Relaxed structures: Fm-3m Ni(111) on P63/mmc Tl(10-10)

11 cells of Ni(111) on 3 of Tl(10-10), with [2-31] along [1-21-3]; the film is strained by +3.4% and −2.0% in the plane and −0.8% along its normal. The learned potential PET-MAD placed the film on the substrate, for up to three pairs of terminations. DFT then relaxed up to 6 Å on each side of the interface, with the rest of the substrate held and the rest of the film rigid, and the same atoms of each slab alone.

The interface (Ni66Tl24), relaxed in r2SCAN+rVV10:
90
Lattice="3.4989 5.5329 0 -6.9977 5.5329 0 0 0 35.84" pbc="T T F"
Tl -1.762 4.152 7.021
Tl 1.737 4.152 7.021
Tl -1.762 9.685 7.021
Tl -0.022 1.386 7.963
Tl -3.52 6.918 7.963
Tl -0.022 6.918 7.963
Tl -3.508 4.151 10.036
Tl -0.009 4.151 10.036
Tl -3.508 9.684 10.036
Tl -5.262 6.919 10.99
Tl -1.763 6.919 10.99
Tl 1.736 6.919 10.99
Tl 1.815 4.131 13.12
Tl -1.685 4.156 13.106
Tl -5.186 4.145 13.157
Tl 0.035 1.358 13.86
Tl -3.448 6.906 13.894
Tl 0.059 6.924 13.851
Tl 0.041 4.06 16.274
Tl -3.394 4.152 16.39
Tl -3.475 9.56 16.42
Tl -5.239 6.843 16.589
Tl -1.625 6.846 16.591
Tl 1.781 6.835 16.604
Ni -2.071 5.118 18.848
Ni 0.454 1.602 18.896
Ni -1.759 2.633 18.892
Ni -3.99 3.607 18.913
Ni 0.153 4.116 18.912
Ni 2.066 5.593 18.9
Ni -4.288 6.112 18.911
Ni -0.154 6.625 18.88
Ni -2.406 7.66 18.922
Ni -4.628 8.637 18.858
Ni -2.7 10.154 18.905
Ni -0.946 1.424 20.868
Ni 0.965 2.932 20.87
Ni -1.262 3.946 20.866
Ni -3.48 4.945 20.869
Ni 0.649 5.451 20.875
Ni -5.716 5.957 20.876
Ni -1.578 6.451 20.862
Ni -3.81 7.465 20.872
Ni 0.331 7.96 20.869
Ni -1.895 8.973 20.887
Ni -4.122 9.966 20.866
Ni -0.128 0.246 22.856
Ni -0.446 2.761 22.856
Ni -2.669 3.767 22.857
Ni 1.465 4.27 22.856
Ni -4.896 4.776 22.859
Ni -0.763 5.278 22.857
Ni -2.99 6.283 22.855
Ni 1.145 6.786 22.858
Ni -5.217 7.29 22.859
Ni -1.08 7.789 22.858
Ni -3.306 8.797 22.861
Ni 0.353 1.58 24.853
Ni -1.873 2.586 24.853
Ni -4.1 3.592 24.853
Ni 0.035 4.095 24.853
Ni -2.191 5.101 24.853
Ni 1.944 5.604 24.853
Ni -4.418 6.107 24.853
Ni -0.283 6.61 24.853
Ni -2.51 7.616 24.853
Ni -4.736 8.622 24.853
Ni -2.828 10.131 24.853
Ni -1.025 1.413 26.84
Ni 0.883 2.922 26.84
Ni -1.343 3.928 26.84
Ni 2.792 4.431 26.84
Ni -3.57 4.934 26.84
Ni 0.565 5.437 26.84
Ni -5.796 5.94 26.84
Ni -1.661 6.443 26.84
Ni -3.888 7.449 26.84
Ni 0.247 7.952 26.84
Ni -1.979 8.958 26.84
Ni -0.177 0.239 28.828
Ni -0.495 2.754 28.828
Ni -2.722 3.76 28.828
Ni 1.414 4.263 28.828
Ni -4.948 4.766 28.828
Ni -0.813 5.269 28.828
Ni -3.04 6.275 28.828
Ni 1.095 6.778 28.828
Ni -5.266 7.281 28.828
Ni -1.131 7.784 28.828
Ni -3.358 8.79 28.828

The strained slab of Fm-3m Ni(111) alone (Ni66), relaxed in r2SCAN+rVV10:
66
Lattice="3.4989 5.5329 0 -6.9977 5.5329 0 0 0 23.04" pbc="T T F"
Ni 0.461 1.596 6.554
Ni -1.766 2.602 6.554
Ni -3.992 3.608 6.554
Ni 0.143 4.111 6.554
Ni -2.084 5.117 6.554
Ni 2.051 5.62 6.554
Ni -4.31 6.123 6.554
Ni -0.175 6.626 6.554
Ni -2.402 7.632 6.554
Ni -4.628 8.638 6.554
Ni -2.72 10.147 6.554
Ni -0.928 1.428 8.526
Ni 0.98 2.937 8.526
Ni -1.246 3.943 8.526
Ni -3.473 4.949 8.526
Ni 0.662 5.452 8.526
Ni -5.699 5.955 8.526
Ni -1.565 6.457 8.526
Ni -3.791 7.464 8.526
Ni 0.344 7.967 8.526
Ni -1.883 8.973 8.526
Ni -4.109 9.978 8.526
Ni -0.089 0.251 10.515
Ni -0.408 2.766 10.515
Ni -2.634 3.772 10.515
Ni 1.501 4.275 10.515
Ni -4.861 4.778 10.515
Ni -0.726 5.281 10.515
Ni -2.952 6.287 10.515
Ni 1.183 6.79 10.515
Ni -5.179 7.293 10.515
Ni -1.044 7.796 10.515
Ni -3.27 8.802 10.515
Ni 0.435 1.593 12.514
Ni -1.791 2.599 12.514
Ni -4.018 3.605 12.514
Ni 0.117 4.108 12.514
Ni -2.109 5.114 12.514
Ni 2.026 5.617 12.514
Ni -4.336 6.12 12.514
Ni -0.201 6.623 12.514
Ni -2.427 7.629 12.514
Ni -4.654 8.635 12.514
Ni -2.745 10.144 12.514
Ni -0.943 1.425 14.501
Ni 0.965 2.934 14.501
Ni -1.261 3.94 14.501
Ni -3.487 4.946 14.501
Ni 0.647 5.449 14.501
Ni -5.714 5.952 14.501
Ni -1.579 6.455 14.501
Ni -3.806 7.461 14.501
Ni 0.329 7.964 14.501
Ni -1.897 8.97 14.501
Ni -4.124 9.976 14.501
Ni -0.095 0.252 16.489
Ni -0.413 2.767 16.489
Ni -2.639 3.772 16.489
Ni 1.496 4.275 16.489
Ni -4.866 4.778 16.489
Ni -0.731 5.281 16.489
Ni -2.957 6.287 16.489
Ni 1.178 6.79 16.489
Ni -5.184 7.293 16.489
Ni -1.049 7.796 16.489
Ni -3.276 8.802 16.489
